Relaxed structures from a DFT study of the reaction Cu(iPr-amd)* → Cu* + iPr-amd* on Al-terminated θ-CuAl2(001) precovered with 3.8 CH3 per nm²

They can include metastable forms and reference structures, such as a clean host or a free molecule. Learned potentials proposed many of the starting structures, and made any amorphous part.

A slab (Al80C7Cu30H21), relaxed in rev-vdW-DF2 with the first 60 atoms held:
138
Lattice="13.5152 0 0 0 13.5152 0 0 0 25" pbc="T T F"
Al 2.275 0.068 6
Al 5.474 0.428 6
Al 13.447 2.275 6
Al 3.131 2.635 6
Al 7.681 2.771 6
Al 10.88 3.131 6
Al 5.338 4.978 6
Al 8.537 5.338 6
Al 13.087 5.474 6
Al 2.771 5.834 6
Al 10.744 7.681 6
Al 0.428 8.041 6
Al 4.978 8.177 6
Al 8.177 8.537 6
Al 2.635 10.384 6
Al 5.834 10.744 6
Al 10.384 10.88 6
Al 0.068 11.24 6
Al 8.041 13.087 6
Al 11.24 13.447 6
Cu 0 0 7.218
Cu 9.461 1.352 7.218
Cu 5.406 2.703 7.218
Cu 1.352 4.055 7.218
Cu 10.812 5.406 7.218
Cu 6.758 6.758 7.218
Cu 2.703 8.109 7.218
Cu 12.164 9.461 7.218
Cu 8.109 10.812 7.218
Cu 4.055 12.164 7.218
Al 3.987 0.924 8.435
Al 7.186 1.284 8.435
Al 11.736 1.419 8.435
Al 1.419 1.779 8.435
Al 9.393 3.627 8.435
Al 12.591 3.987 8.435
Al 3.627 4.122 8.435
Al 6.826 4.482 8.435
Al 1.284 6.33 8.435
Al 4.482 6.69 8.435
Al 9.033 6.826 8.435
Al 12.232 7.186 8.435
Al 6.69 9.033 8.435
Al 9.889 9.393 8.435
Al 0.924 9.529 8.435
Al 4.122 9.889 8.435
Al 12.096 11.736 8.435
Al 1.779 12.096 8.435
Al 6.33 12.232 8.435
Al 9.529 12.591 8.435
Cu 0 0 9.653
Cu 9.461 1.352 9.653
Cu 5.406 2.703 9.653
Cu 1.352 4.055 9.653
Cu 10.812 5.406 9.653
Cu 6.758 6.758 9.653
Cu 2.703 8.109 9.653
Cu 12.164 9.461 9.653
Cu 8.109 10.812 9.653
Cu 4.055 12.164 9.653
Al 8.499 5.266 10.733
Al 2.847 5.793 10.737
Al 2.299 0.136 10.771
Al 13.092 5.427 10.833
Al 10.673 7.687 10.772
Al 0.427 7.994 10.796
Al 5.01 8.191 10.791
Al 2.647 10.398 10.818
Al 5.849 10.767 10.816
Al 10.379 10.919 10.791
Al 0.106 11.243 10.789
Al 7.983 13.095 10.837
Al 11.231 13.502 10.837
Al 5.509 0.427 10.88
Al 13.396 2.298 10.851
Al 3.175 2.713 10.933
Al 7.649 2.705 10.856
Al 10.896 3.113 10.882
Al 5.392 4.943 10.892
Al 8.111 8.542 10.895
Cu 13.462 0.027 12.129
Cu 9.433 1.36 12.146
Cu 1.347 4.04 12.132
Cu 10.874 5.382 12.124
Cu 6.734 6.744 12.13
Cu 2.71 8.128 12.097
Cu 12.185 9.458 12.103
Cu 4.1 12.142 12.116
Cu 5.417 2.729 12.228
Cu 8.059 10.77 12.165
Al 1.462 1.727 13.036
Al 9.198 3.803 12.964
Al 4.358 6.472 12.977
Al 9.046 6.787 13.038
Al 12.329 7.222 13.023
Al 9.903 9.287 13.047
Al 4.322 9.731 12.971
Al 12.05 11.689 13.043
Al 9.522 12.516 13.017
Al 3.926 0.885 13.069
Al 1.375 6.35 13.055
Al 0.984 9.657 13.055
Al 1.807 12.162 13.094
Al 11.51 0.867 13.493
Al 7.375 1.891 13.524
Al 12.814 4.529 13.488
Al 6.153 11.669 13.476
Al 3.486 3.909 13.566
Al 6.591 4.675 13.576
Al 6.916 8.842 13.552
C 6.079 12.034 15.43
C 11.516 1.153 15.459
C 7.48 1.532 15.478
C 3.241 3.601 15.531
C 12.735 4.269 15.455
C 7.177 8.66 15.528
C 6.454 4.946 15.556
H 7.967 0.572 15.699
H 5.608 13 15.658
H 11.02 2.089 15.752
H 2.206 3.31 15.767
H 13.186 3.326 15.791
H 11.701 4.313 15.83
H 5.816 5.8 15.828
H 7.718 7.742 15.801
H 10.951 0.32 15.906
H 12.529 1.144 15.886
H 8.095 2.331 15.92
H 3.91 2.814 15.912
H 7.468 5.145 15.944
H 13.299 5.096 15.915
H 7.734 9.519 15.934
H 5.457 11.242 15.877
H 7.065 12.005 15.915
H 6.498 1.546 15.974
H 6.193 8.633 16.025
H 6.07 4.053 16.068
H 3.466 4.53 16.079
